Relaxed surfaces of CaV3O6 (Immm)

Miller indices refer to the conventional cell with roughly a = 6.6 Å, b = 7.0 Å, c = 10.1 Å. A slab's termination, or an adsorbate's site, needn't be the most stable one. Unless it was free, the lattice is the bulk crystal's, which may come from another functional.

A (110) slab (4 Ca, 24 O and 12 V atoms, net moment 4 μB), relaxed in r2SCAN with the first 14 atoms held:
40
Lattice="6.7768 0 0 -0.3251 6.769 0 0 0 24.3422" pbc="T T F"
V 3.782 3.968 10.713
Ca 0.732 0.768 10.988
V 4.058 0.916 10.962
V 0.72 4.097 10.962
O 4.26 2.606 11.918
O 2.398 4.38 11.918
O 2.716 0.387 12.171
O 0.256 2.731 12.171
O 5.489 0.513 12.424
O 0.249 5.507 12.424
V 5.691 2.203 13.38
Ca 2.24 2.351 13.354
V 1.927 5.79 13.38
V 5.642 5.919 13.629
O 5.627 3.36 7.53
O 2.335 4.282 7.544
O 2.331 0.64 7.731
V 2.215 2.502 8.241
V 2.182 5.794 8.424
Ca 5.548 5.656 8.552
V 5.647 2.617 9.001
O 3.661 2.399 9.461
O 0.847 2.613 9.473
O 5.651 0.859 9.639
O 0.813 5.635 9.611
O 3.527 5.719 9.703
O 5.633 4.077 10.169
O 3.791 5.81 14.173
O 5.897 4.168 14.64
O 4.098 2.259 14.703
O 1.834 4.252 14.731
O 2.125 0.505 14.869
O 6.088 0.72 14.882
V 4.102 0.501 15.341
Ca 3.876 4.232 15.791
V 0.465 4.094 15.918
V 0.757 0.616 16.101
O 0.641 2.478 16.611
O 0.312 5.605 16.798
O 3.796 6.528 16.812

A (110) slab (4 Ca, 24 O and 12 V atoms, net moment 4 μB), relaxed in r2SCAN with the first 26 atoms held:
40
Lattice="6.7768 0 0 -0.3251 6.769 0 0 0 24.3422" pbc="T T F"
O 5.627 3.36 6.28
O 2.335 4.282 6.294
O 2.331 0.64 6.481
V 2.215 2.502 6.991
V 2.182 5.794 7.174
Ca 5.548 5.656 7.302
V 5.647 2.617 7.751
O 3.661 2.399 8.211
O 0.847 2.613 8.223
O 5.651 0.859 8.389
O 0.813 5.635 8.361
O 3.527 5.719 8.453
O 5.633 4.077 8.919
V 3.782 3.968 9.463
Ca 0.732 0.768 9.738
V 4.058 0.916 9.712
V 0.72 4.097 9.712
O 4.26 2.606 10.668
O 2.398 4.38 10.668
O 2.716 0.387 10.921
O 0.256 2.731 10.921
O 5.489 0.513 11.174
O 0.249 5.507 11.174
V 5.691 2.203 12.13
Ca 2.24 2.351 12.104
V 1.927 5.79 12.13
V 5.632 5.824 12.295
O 3.776 5.763 12.893
O 5.893 4.103 13.339
O 4.103 2.221 13.456
O 1.825 4.228 13.482
O 2.122 0.481 13.616
O 6.082 0.628 13.589
V 4.111 0.455 14.065
Ca 3.877 4.203 14.526
V 0.444 4.047 14.645
V 0.732 0.567 14.824
O 0.593 2.427 15.33
O 0.281 5.555 15.522
O 3.808 6.479 15.535

A (110) slab with H added as an adsorbate (4 Ca, 1 H, 24 O and 12 V atoms, net moment 2.6 μB), relaxed in r2SCAN with the first 26 atoms held:
41
Lattice="6.7768 0 0 -0.3251 6.769 0 0 0 24.3422" pbc="T T F"
O 5.627 3.36 6.28
O 2.335 4.282 6.294
O 2.331 0.64 6.481
V 2.215 2.502 6.991
V 2.182 5.794 7.174
Ca 5.548 5.656 7.302
V 5.647 2.617 7.751
O 3.661 2.399 8.211
O 0.847 2.613 8.223
O 5.651 0.859 8.389
O 0.813 5.635 8.361
O 3.527 5.719 8.453
O 5.633 4.077 8.919
V 3.782 3.968 9.463
Ca 0.732 0.768 9.738
V 4.058 0.916 9.712
V 0.72 4.097 9.712
O 4.26 2.606 10.668
O 2.398 4.38 10.668
O 2.716 0.387 10.921
O 0.256 2.731 10.921
O 5.489 0.513 11.174
O 0.249 5.507 11.174
V 5.691 2.203 12.13
Ca 2.24 2.351 12.104
V 1.927 5.79 12.13
V 5.644 5.828 12.322
O 3.793 5.761 12.877
O 5.902 4.136 13.267
O 4.139 2.203 13.407
O 1.761 4.275 13.421
O 2.145 0.475 13.556
O 6.14 0.595 13.621
V 4.117 0.449 14.053
Ca 3.827 4.162 14.566
V 0.304 4.108 14.701
V 0.802 0.665 14.792
O 0.955 2.396 15.214
O 0.441 5.677 15.465
O 3.773 6.513 15.526
H 5.681 3.654 15.657

A (110) slab (4 Ca, 24 O and 12 V atoms, net moment 6 μB), relaxed in r2SCAN with the first 26 atoms held:
40
Lattice="6.7768 0 0 -0.3251 6.769 0 0 0 24.3422" pbc="T T F"
O 5.627 3.36 6.28
O 2.335 4.282 6.294
O 2.331 0.64 6.481
V 2.215 2.502 6.991
V 2.182 5.794 7.174
Ca 5.548 5.656 7.302
V 5.647 2.617 7.751
O 3.661 2.399 8.211
O 0.847 2.613 8.223
O 5.651 0.859 8.389
O 0.813 5.635 8.361
O 3.527 5.719 8.453
O 5.633 4.077 8.919
V 3.782 3.968 9.463
Ca 0.732 0.768 9.738
V 4.058 0.916 9.712
V 0.72 4.097 9.712
O 4.26 2.606 10.668
O 2.398 4.38 10.668
O 2.716 0.387 10.921
O 0.256 2.731 10.921
O 5.489 0.513 11.174
O 0.249 5.507 11.174
V 5.691 2.203 12.13
Ca 2.24 2.351 12.104
V 1.927 5.79 12.13
V 5.636 5.808 12.303
O 3.776 5.773 12.881
O 5.874 4.096 13.339
O 4.105 2.198 13.458
O 1.85 4.226 13.468
O 2.102 0.475 13.607
O 6.095 0.614 13.603
V 4.098 0.441 14.068
Ca 3.869 4.194 14.512
V 0.461 4.066 14.639
V 0.72 0.595 14.817
O 0.676 2.308 15.349
O 0.293 5.743 15.519
O 3.797 6.438 15.523

A (110) slab (4 Ca, 24 O and 12 V atoms), relaxed in HSE06+D4 with the first 26 atoms held:
40
Lattice="6.7768 0 0 -0.3251 6.769 0 0 0 24.3422" pbc="T T F"
O 5.627 3.36 6.28
O 2.335 4.282 6.294
O 2.331 0.64 6.481
V 2.215 2.502 6.991
V 2.182 5.794 7.174
Ca 5.548 5.656 7.302
V 5.647 2.617 7.751
O 3.661 2.399 8.211
O 0.847 2.613 8.223
O 5.651 0.859 8.389
O 0.813 5.635 8.361
O 3.527 5.719 8.453
O 5.633 4.077 8.919
V 3.782 3.968 9.463
Ca 0.732 0.768 9.738
V 4.058 0.916 9.712
V 0.72 4.097 9.712
O 4.26 2.606 10.668
O 2.398 4.38 10.668
O 2.716 0.387 10.921
O 0.256 2.731 10.921
O 5.489 0.513 11.174
O 0.249 5.507 11.174
V 5.691 2.203 12.13
Ca 2.24 2.351 12.104
V 1.927 5.79 12.13
V 5.6 5.812 12.258
O 3.76 5.768 12.899
O 5.886 4.087 13.314
O 4.095 2.218 13.455
O 1.815 4.217 13.484
O 2.095 0.488 13.594
O 6.052 0.596 13.57
V 4.078 0.462 14.054
Ca 3.865 4.2 14.493
V 0.425 4.04 14.617
V 0.704 0.567 14.803
O 0.574 2.431 15.298
O 0.257 5.547 15.476
O 3.773 6.51 15.517

A (110) slab with H added as an adsorbate (4 Ca, 1 H, 24 O and 12 V atoms, net moment 1 μB), relaxed in HSE06+D4 with the first 26 atoms held:
41
Lattice="6.7768 0 0 -0.3251 6.769 0 0 0 24.3422" pbc="T T F"
O 5.627 3.36 6.28
O 2.335 4.282 6.294
O 2.331 0.64 6.481
V 2.215 2.502 6.991
V 2.182 5.794 7.174
Ca 5.548 5.656 7.302
V 5.647 2.617 7.751
O 3.661 2.399 8.211
O 0.847 2.613 8.223
O 5.651 0.859 8.389
O 0.813 5.635 8.361
O 3.527 5.719 8.453
O 5.633 4.077 8.919
V 3.782 3.968 9.463
Ca 0.732 0.768 9.738
V 4.058 0.916 9.712
V 0.72 4.097 9.712
O 4.26 2.606 10.668
O 2.398 4.38 10.668
O 2.716 0.387 10.921
O 0.256 2.731 10.921
O 5.489 0.513 11.174
O 0.249 5.507 11.174
V 5.691 2.203 12.13
Ca 2.24 2.351 12.104
V 1.927 5.79 12.13
V 5.595 5.808 12.252
O 3.765 5.766 12.921
O 5.9 4.09 13.273
O 4.127 2.192 13.413
O 1.74 4.228 13.491
O 2.101 0.491 13.568
O 6.103 0.566 13.623
V 4.084 0.46 14.072
Ca 3.834 4.152 14.546
V 0.271 4.127 14.675
V 0.754 0.649 14.751
O 0.832 2.303 15.204
O 0.433 5.704 15.432
O 3.735 6.575 15.548
H 5.658 3.722 15.677
